Relaxed structures: Im-3m Ta(110) on F-43m BAs(110)

2 cells of Ta(110) on 1 of BAs(110), with [001] along [1-10]; the film is strained by +2.6% and +2.6% in the plane and −2.9% along its normal. The learned potential PET-MAD placed the film on the substrate, for up to three pairs of terminations. DFT then relaxed up to 6 Å on each side of the interface, with the rest of the substrate held and the rest of the film rigid, and the same atoms of each slab alone.

The strained slab of Im-3m Ta(110) alone (Ta10), relaxed in r2SCAN+rVV10:
10
Lattice="3.3803 0 0 0 4.7805 0 0 0 22.4" pbc="T T F"
Ta 1.692 1.156 6.775
Ta 0.002 3.548 6.775
Ta 0.002 1.157 8.934
Ta 1.692 3.547 8.934
Ta 1.692 1.157 11.199
Ta 0.002 3.547 11.199
Ta 0.002 1.159 13.507
Ta 1.692 3.55 13.507
Ta 1.69 1.158 15.639
Ta 0 3.548 15.639
